Relaxed structures from a DFT study of Cl substituting for Co at the coincidence interface of Si-terminated CoSi2(111) with N-terminated wurtzite AlN(000-1)

They can include metastable forms and reference structures, such as a clean host or a free molecule. Learned potentials proposed many of the starting structures, and made any amorphous part.

A slab (Al52ClCo35N52Si72, net moment 8 μB), relaxed in r2SCAN with the first 53 atoms held:
212
Lattice="11.2757 0 0 -5.6379 9.765 0 0 0 33.66" pbc="T T F"
N 0.176 6.709 13.651
N 9.715 0.719 13.846
N 4.488 2.232 13.799
N 7.559 2.936 13.782
N -0.649 3.712 13.794
N 2.351 4.533 13.793
N 5.415 5.24 13.789
N -2.798 5.924 13.778
N 3.19 7.514 13.79
N 6.253 8.213 13.85
N -2.012 8.928 13.806
N 0.988 9.7 13.783
N 1.488 1.466 13.862
Al 6.229 1.706 14.346
Al 3.259 0.918 14.441
Al 9.303 2.517 14.44
Al 4.09 4 14.354
Al 7.144 4.7 14.353
Al -1.04 5.482 14.376
Al 1.856 6.281 14.371
Al 4.889 6.96 14.434
Al -0.272 8.388 14.364
Al 1.117 3.248 14.46
Al -3.301 7.631 14.463
Al 2.716 9.279 14.459
Al 0.179 0.21 14.569
Si 2.111 7.807 16.637
Si -1.71 7.852 16.642
Si 2.057 1.276 16.737
Si 9.616 1.294 16.721
Si 0.177 4.501 16.654
Si 5.817 7.832 16.716
Si 5.848 1.311 16.752
Si 3.943 4.515 16.758
Si 7.682 4.557 16.756
Co 0.189 6.721 16.759
Co 0.189 0.208 17.189
Co 3.943 0.233 17.203
Co 7.775 0.165 17.151
Co -1.701 3.445 17.211
Co 1.996 3.418 17.222
Co 3.966 6.725 17.178
Co -3.564 6.808 17.154
Co 5.824 3.458 17.36
Si -1.681 5.663 17.95
Si 2.048 5.628 17.963
Si 0.211 8.884 17.974
Si 7.712 2.344 18.084
Si 0.158 2.354 18.128
Si 3.924 2.384 18.12
Si 5.842 5.656 18.052
Si -3.567 8.929 18.094
Si 3.972 8.88 18.094
N 3.216 0.968 6.536
N 9.28 2.467 6.501
N -1.122 5.465 6.548
N 4.951 6.968 6.501
N -0.26 8.471 6.539
N 0.175 0.207 6.617
N 6.244 1.714 6.627
N 1.04 3.209 6.616
N 4.081 3.968 6.551
N 7.111 4.72 6.625
N 1.91 6.225 6.621
N -3.29 7.731 6.614
N 2.782 9.23 6.613
Al 9.705 0.783 6.947
Al 4.462 2.233 6.927
Al -0.749 3.72 6.897
Al 5.327 5.244 6.912
Al 0.121 6.737 6.909
Al 3.281 7.458 6.939
Al 6.202 8.173 6.949
Al -1.95 9.019 6.908
Al 1.001 9.681 6.95
Al 1.532 1.44 6.964
Al 7.609 2.947 6.953
Al 2.391 4.451 6.957
Al -2.806 5.96 6.951
N 9.731 0.691 8.894
N 1.466 1.464 8.904
N 4.523 2.202 8.908
N 7.544 2.968 8.904
N -0.668 3.696 8.882
N 2.34 4.465 8.897
N 5.394 5.22 8.902
N -2.875 5.972 8.891
N 0.197 6.716 8.888
N 3.206 7.483 8.887
N 6.259 8.24 8.896
N -2.011 8.961 8.887
N 1.062 9.745 8.892
Al -1.113 5.454 9.343
Al -0.262 8.475 9.348
Al 0.181 0.21 9.448
Al 3.212 0.951 9.394
Al 6.247 1.719 9.431
Al 9.299 2.458 9.382
Al 1.045 3.213 9.432
Al 4.093 3.964 9.385
Al 7.111 4.718 9.427
Al 1.918 6.223 9.403
Al 4.954 6.976 9.384
Al -3.296 7.723 9.428
Al 2.784 9.229 9.428
N 3.204 0.952 11.349
N 9.299 2.456 11.333
N 4.084 3.975 11.34
N -1.12 5.448 11.282
N 1.931 6.23 11.313
N 4.948 6.987 11.337
N -0.27 8.48 11.29
N 2.777 9.241 11.349
N 0.181 0.21 11.376
N 6.243 1.711 11.357
N 1.065 3.21 11.358
N 7.126 4.71 11.352
N -3.302 7.707 11.354
Al 0.175 6.718 11.764
Al 9.723 0.715 11.907
Al 1.483 1.459 11.916
Al 4.498 2.216 11.862
Al 7.564 2.951 11.859
Al -0.674 3.714 11.855
Al 2.351 4.488 11.864
Al 5.39 5.232 11.856
Al -2.831 5.955 11.854
Al 3.211 7.489 11.862
Al 6.249 8.222 11.909
Al -1.998 8.958 11.862
Al 1.026 9.711 11.857
Si 7.714 0.198 19.547
Si -3.567 6.732 19.539
Si 0.189 6.72 19.489
Si 3.949 6.717 19.546
Si 0.187 0.207 19.584
Si 3.948 0.214 19.563
Si -1.699 3.462 19.564
Si 2.054 3.462 19.577
Si 5.825 3.466 19.631
Co -1.667 5.65 20.23
Co 2.045 5.651 20.24
Co 0.192 8.862 20.241
Co 7.713 2.362 20.338
Co 5.832 5.653 20.323
Co -3.562 8.888 20.346
Co 3.943 8.88 20.343
Co 0.18 2.384 20.367
Co 3.935 2.374 20.36
Si 2.063 1.292 21.106
Si 5.827 1.27 21.073
Si 9.583 1.286 21.103
Si 0.187 4.561 21.112
Si 3.933 4.569 21.073
Si 7.727 4.56 21.067
Si -1.682 7.799 21.106
Si 2.065 7.798 21.11
Si 5.83 7.807 21.098
Si 7.711 2.382 22.637
Si -1.684 5.64 22.559
Si 2.068 5.639 22.566
Si 5.832 5.636 22.629
Si 0.194 8.884 22.565
Si 0.191 2.41 22.669
Si 3.951 2.383 22.65
Si -3.548 8.882 22.653
Si 3.936 8.879 22.653
Co 2.071 1.303 23.394
Co 5.832 1.276 23.372
Co 9.587 1.299 23.391
Co 0.191 4.594 23.425
Co 3.939 4.563 23.37
Co 7.723 4.559 23.364
Co -1.658 7.786 23.413
Co 2.044 7.787 23.418
Co 5.833 7.801 23.397
Si 0.191 0.213 24.144
Si 3.949 0.207 24.137
Si 7.712 0.206 24.139
Si 5.832 3.468 24.121
Si -1.686 3.466 24.161
Si 2.069 3.47 24.165
Si -3.565 6.721 24.157
Si 0.193 6.727 24.168
Si 3.954 6.724 24.159
Si 2.088 1.306 25.691
Si 5.832 1.327 25.678
Si 9.574 1.304 25.689
Si 3.966 4.545 25.664
Si 7.698 4.545 25.66
Si 0.195 4.598 25.714
Si -1.644 7.788 25.699
Si 2.033 7.785 25.703
Si 5.833 7.79 25.703
Co 0.195 0.213 26.422
Co 3.974 0.183 26.419
Co 7.69 0.181 26.42
Co 5.833 3.478 26.402
Co -1.652 3.48 26.461
Co 2.041 3.481 26.464
Co -3.529 6.746 26.455
Co 3.92 6.745 26.456
Si 0.194 2.332 27.092
Si 3.949 2.371 27.08
Si 7.716 2.37 27.08
Si -1.827 5.556 27.133
Si 2.212 5.559 27.13
Si 5.834 5.649 27.089
Si -3.584 8.926 27.076
Si 0.193 8.925 27.135
Si 3.975 8.926 27.077
Cl 0.191 7.918 28.97

A slab (Al52ClCo35N52Si72, net moment 8 μB), relaxed in r2SCAN with the first 53 atoms held:
212
Lattice="11.2757 0 0 -5.6379 9.765 0 0 0 33.66" pbc="T T F"
N 0.176 6.709 13.651
N 9.715 0.719 13.846
N 4.488 2.232 13.799
N 7.559 2.936 13.782
N -0.649 3.712 13.794
N 2.351 4.533 13.793
N 5.415 5.24 13.789
N -2.798 5.924 13.778
N 3.19 7.514 13.79
N 6.253 8.213 13.85
N -2.012 8.928 13.806
N 0.988 9.7 13.783
N 1.488 1.466 13.862
Al 6.229 1.706 14.346
Al 3.259 0.918 14.441
Al 9.303 2.517 14.44
Al 4.09 4 14.354
Al 7.144 4.7 14.353
Al -1.04 5.482 14.376
Al 1.856 6.281 14.371
Al 4.889 6.96 14.434
Al -0.272 8.388 14.364
Al 1.117 3.248 14.46
Al -3.301 7.631 14.463
Al 2.716 9.279 14.459
Al 0.179 0.21 14.569
Si 2.111 7.807 16.637
Si -1.71 7.852 16.642
Si 2.057 1.276 16.737
Si 9.616 1.294 16.721
Si 0.177 4.501 16.654
Si 5.817 7.832 16.716
Si 5.848 1.311 16.752
Si 3.943 4.515 16.758
Si 7.682 4.557 16.756
Co 0.189 6.721 16.759
Co 0.189 0.208 17.189
Co 3.943 0.233 17.203
Co 7.775 0.165 17.151
Co -1.701 3.445 17.211
Co 1.996 3.418 17.222
Co 3.966 6.725 17.178
Co -3.564 6.808 17.154
Co 5.824 3.458 17.36
Si -1.681 5.663 17.95
Si 2.048 5.628 17.963
Si 0.211 8.884 17.974
Si 7.712 2.344 18.084
Si 0.158 2.354 18.128
Si 3.924 2.384 18.12
Si 5.842 5.656 18.052
Si -3.567 8.929 18.094
Si 3.972 8.88 18.094
N 3.216 0.968 6.536
N 9.28 2.467 6.501
N -1.122 5.465 6.547
N 4.951 6.968 6.5
N -0.26 8.471 6.539
N 0.176 0.207 6.617
N 6.244 1.714 6.627
N 1.04 3.209 6.616
N 4.081 3.968 6.55
N 7.111 4.72 6.625
N 1.91 6.225 6.621
N -3.29 7.731 6.614
N 2.782 9.23 6.613
Al 9.705 0.783 6.947
Al 4.462 2.233 6.927
Al -0.749 3.721 6.897
Al 5.327 5.244 6.912
Al 0.121 6.737 6.909
Al 3.281 7.458 6.939
Al 6.202 8.173 6.949
Al -1.95 9.019 6.909
Al 1.001 9.681 6.95
Al 1.532 1.44 6.964
Al 7.609 2.947 6.953
Al 2.391 4.451 6.957
Al -2.806 5.96 6.95
N 9.731 0.691 8.894
N 1.466 1.464 8.904
N 4.523 2.202 8.908
N 7.544 2.968 8.904
N -0.668 3.696 8.882
N 2.34 4.465 8.897
N 5.394 5.22 8.902
N -2.875 5.972 8.891
N 0.197 6.716 8.888
N 3.206 7.483 8.887
N 6.259 8.24 8.896
N -2.011 8.961 8.888
N 1.062 9.745 8.892
Al -1.113 5.453 9.343
Al -0.262 8.475 9.348
Al 0.181 0.21 9.448
Al 3.212 0.951 9.394
Al 6.247 1.719 9.431
Al 9.299 2.458 9.382
Al 1.045 3.213 9.432
Al 4.093 3.964 9.385
Al 7.111 4.718 9.427
Al 1.918 6.223 9.403
Al 4.954 6.976 9.384
Al -3.296 7.723 9.428
Al 2.784 9.229 9.428
N 3.204 0.952 11.349
N 9.299 2.456 11.333
N 4.084 3.975 11.339
N -1.12 5.448 11.282
N 1.931 6.23 11.313
N 4.948 6.987 11.337
N -0.27 8.48 11.29
N 2.778 9.241 11.349
N 0.181 0.21 11.376
N 6.243 1.71 11.357
N 1.065 3.21 11.358
N 7.126 4.71 11.351
N -3.302 7.707 11.353
Al 0.175 6.718 11.764
Al 9.723 0.715 11.907
Al 1.483 1.459 11.916
Al 4.498 2.216 11.862
Al 7.564 2.951 11.86
Al -0.674 3.714 11.854
Al 2.351 4.488 11.864
Al 5.39 5.232 11.856
Al -2.831 5.955 11.854
Al 3.211 7.489 11.862
Al 6.249 8.222 11.91
Al -1.998 8.958 11.861
Al 1.026 9.71 11.857
Si 7.716 0.205 19.549
Si -3.573 6.731 19.537
Si 0.189 6.722 19.511
Si 3.956 6.716 19.543
Si 0.187 0.207 19.576
Si 3.944 0.219 19.566
Si -1.703 3.457 19.565
Si 2.056 3.456 19.578
Si 5.824 3.465 19.627
Co -1.676 5.645 20.239
Co 2.055 5.646 20.249
Co 0.193 8.877 20.25
Co 7.711 2.363 20.342
Co 5.832 5.649 20.322
Co -3.569 8.891 20.337
Co 3.948 8.883 20.335
Co 0.179 2.376 20.359
Co 3.935 2.375 20.363
Si 2.063 1.292 21.111
Si 5.826 1.28 21.108
Si 9.581 1.287 21.108
Si 0.187 4.558 21.086
Si 3.94 4.563 21.098
Si 7.72 4.555 21.091
Si -1.683 7.803 21.078
Si 2.065 7.801 21.083
Si 5.829 7.803 21.094
Si 3.943 2.377 22.64
Si 7.715 2.374 22.625
Si -1.693 5.633 22.586
Si 2.077 5.632 22.591
Si 5.831 5.639 22.608
Si -3.565 8.892 22.641
Si 0.193 8.907 22.594
Si 3.951 8.887 22.639
Si 0.19 2.378 22.657
Co 2.069 1.295 23.407
Co 5.829 1.317 23.427
Co 9.586 1.29 23.403
Co 3.964 4.544 23.412
Co 7.697 4.54 23.406
Co 0.191 4.556 23.376
Co -1.678 7.807 23.362
Co 2.063 7.807 23.365
Co 5.832 7.798 23.397
Si -3.549 6.723 24.129
Si 0.192 6.724 24.145
Si 3.938 6.727 24.131
Si 0.191 0.206 24.151
Si 3.951 0.196 24.16
Si 7.707 0.196 24.162
Si -1.676 3.471 24.154
Si 2.06 3.475 24.159
Si 5.831 3.473 24.156
Si 2.058 1.285 25.694
Si 5.832 1.33 25.712
Si 9.605 1.284 25.691
Si 0.193 4.538 25.684
Si 3.983 4.538 25.695
Si 7.679 4.536 25.691
Si -1.697 7.811 25.666
Si 2.082 7.812 25.668
Si 5.83 7.84 25.7
Co 0.194 0.221 26.431
Co -3.583 6.689 26.411
Co 0.193 6.721 26.428
Co 3.969 6.691 26.414
Co 3.987 0.221 26.461
Co 7.676 0.221 26.463
Co -1.72 3.49 26.452
Co 2.108 3.491 26.457
Si 3.827 2.308 27.117
Si 7.835 2.309 27.115
Si 0.193 2.404 27.1
Si -1.66 5.671 27.077
Si 2.047 5.673 27.079
Si 5.831 5.674 27.124
Si 0.194 8.834 27.1
Si -3.551 8.872 27.089
Si 3.938 8.873 27.091
Cl 5.832 4.691 28.968
